Relaxed surfaces of W2O7 (R3)

Miller indices refer to the conventional cell with roughly a = 7.3 Å, c = 17.8 Å. A slab's termination, or an adsorbate's site, needn't be the most stable one. Unless it was free, the lattice is the bulk crystal's, which may come from another functional.

A (10-11) slab (56 O and 16 W atoms, net moment 8 μB), relaxed in r2SCAN with the first 28 atoms held:
72
Lattice="7.2793 0 0 0.0131 12.6005 0 0 0 26.6861" pbc="T T F"
O 1.816 3.695 11.211
O 3.173 5.979 11.156
O 5.462 9.995 11.211
O 6.819 12.28 11.156
W 5.496 0.904 11.301
W 1.863 7.205 11.301
W 7.124 4.108 11.447
W 3.49 10.408 11.447
W 3.536 4.035 11.681
W 7.182 10.336 11.681
O 6.797 2.365 11.828
O 3.164 8.665 11.828
O 4.145 2.349 11.866
O 5.451 4.664 11.877
O 0.512 8.65 11.866
O 1.818 10.964 11.877
O 5.447 0.514 13.309
O 0.474 4.524 13.331
O 1.814 6.814 13.309
O 4.12 10.824 13.331
O 3.131 4.481 13.377
O 6.778 10.782 13.377
W 1.631 5.407 14.416
W 5.277 11.707 14.416
O 4.933 2.845 15.007
O 1.3 9.145 15.007
O 5.918 3.412 15.409
O 2.285 9.713 15.409
O 5.229 3.3 7.078
O 1.478 9.186 7.199
O 0.617 1.969 7.572
O 1.728 2.278 7.916
O 1.703 11.812 7.876
O 5.414 6.435 8.264
W 1.669 10.234 8.533
W 5.365 3.195 8.763
O 5.478 7.27 9.131
O 5.436 1.486 9.472
O 6.846 3.969 9.514
O 3.977 3.939 9.567
O 3.275 10.267 9.634
O 1.849 7.922 9.718
O 0.274 10.251 9.727
O 0.499 5.913 11.093
O 4.163 12.352 11.136
O 1.705 3.37 15.464
O 5.449 9.89 15.45
O 6.945 12.259 15.538
O 3.02 5.745 15.592
O 0.378 5.922 15.564
O 4.226 12.292 15.692
O 4.097 7.99 17.048
W 5.31 9.32 17.116
W 1.718 3.061 17.172
O 5.434 5.695 17.156
W 0.015 12.322 17.272
O 6.648 8.046 17.437
O 0.574 1.573 17.461
O 3.125 1.643 17.463
O 1.861 11.963 17.526
W 3.66 6.039 17.583
O 0.482 4.259 17.719
O 1.751 6.613 17.715
O 6.823 10.614 17.693
O 3.069 4.211 17.765
W 7.237 6.232 17.761
O 5.608 0.284 17.909
O 4.245 10.593 17.888
W 3.675 12.555 17.97
O 3.878 6.355 19.239
O 6.944 6.188 19.424
O 3.485 0.045 19.64

A (10-11) slab (28 O and 8 W atoms, net moment 3.9 μB), relaxed in r2SCAN with the first 15 atoms held:
36
Lattice="7.2793 0 0 -3.6462 6.3003 0 0 0 27.2576" pbc="T T F"
O 6.76 0.247 11.632
O 4.106 0.26 11.611
O 5.465 2.568 11.679
W 5.416 0.806 12.717
O -1.3 4.947 13.309
O -2.285 5.515 13.71
O -0.512 1.821 13.891
O 4.115 1.79 13.918
O 1.801 5.79 13.949
O 1.817 1.652 15.377
O 0.502 3.956 15.396
W 0.097 2.209 15.542
O 3.159 3.927 15.451
W 3.789 2.013 15.688
W 2.002 5.244 15.922
O 0.91 3.275 6.931
O 1.884 3.067 7.599
O -3.427 6.1 7.688
O -0.328 6.175 7.679
W 3.535 0.006 9.345
O -0.55 1.837 9.39
O 4.152 1.866 9.386
O 1.767 5.834 9.423
W 3.617 6.186 9.355
O 4.155 4.437 9.838
O -0.58 4.466 9.824
O 1.775 0.464 9.86
W 5.484 3.036 9.977
O 4.161 0.279 16.15
O 6.81 0.28 16.132
O 5.461 2.6 16.094
O 0.339 2.274 17.639
O 3.22 2.252 17.711
O 1.818 4.76 17.778
W 1.769 3.018 18.417
O 1.723 2.887 20.112

A (10-14) slab (42 O and 12 W atoms, net moment 6 μB), relaxed in r2SCAN with the first 22 atoms held:
54
Lattice="7.2727 0 0 0 10.2898 0 0 0 25.6944" pbc="T T F"
O 2.315 6.398 11.01
O 4.993 6.448 11.045
O 1.298 8.973 11.011
O 5.93 9.037 11.056
O 0 4.23 11.83
W 1.674 7.624 12.165
O 3.666 4.55 12.349
O 7.231 7.113 12.348
O 0.045 0.582 12.355
W 5.366 7.953 12.398
O 3.601 8.317 12.368
O 0 3.533 12.814
O 2.289 6.412 13.667
O 4.953 6.454 13.697
O 1.36 8.977 13.668
O 5.954 9.036 13.709
W 3.636 5.25 14.022
W 0.233 0.03 14.074
O 5.951 1.249 14.649
O 1.357 1.299 14.685
O 4.934 3.823 14.65
O 2.293 3.887 14.696
O 5.29 2.655 7.19
O 1.913 2.886 7.281
O 3.599 9.313 7.711
O 3.738 6.175 8.633
O 0.031 8.68 8.561
W 5.355 2.415 8.855
W 1.785 2.601 8.935
O 3.569 9.057 8.888
O 3.59 1.916 9.232
O 7.216 2.873 9.197
O 1.279 0.746 9.344
O 5.917 0.659 9.269
O 4.993 4.015 9.78
O 2.338 4.093 9.843
W 0.006 9.801 9.814
W 3.804 5.404 10.132
W 5.294 2.469 15.786
W 1.693 2.724 15.93
O 3.574 1.975 15.976
O 7.233 3.14 15.954
O 3.579 9.087 16.028
O 0.059 9.556 16.033
O 3.678 5.894 16.052
O 4.277 8.816 16.974
O 5.795 1.289 17.38
O 1.42 1.366 17.423
O 5.112 3.794 17.38
O 2.191 3.878 17.424
W 7.266 0.241 17.535
W 3.714 4.918 17.541
O 3.801 5.886 18.936
O 7.271 9.567 18.938
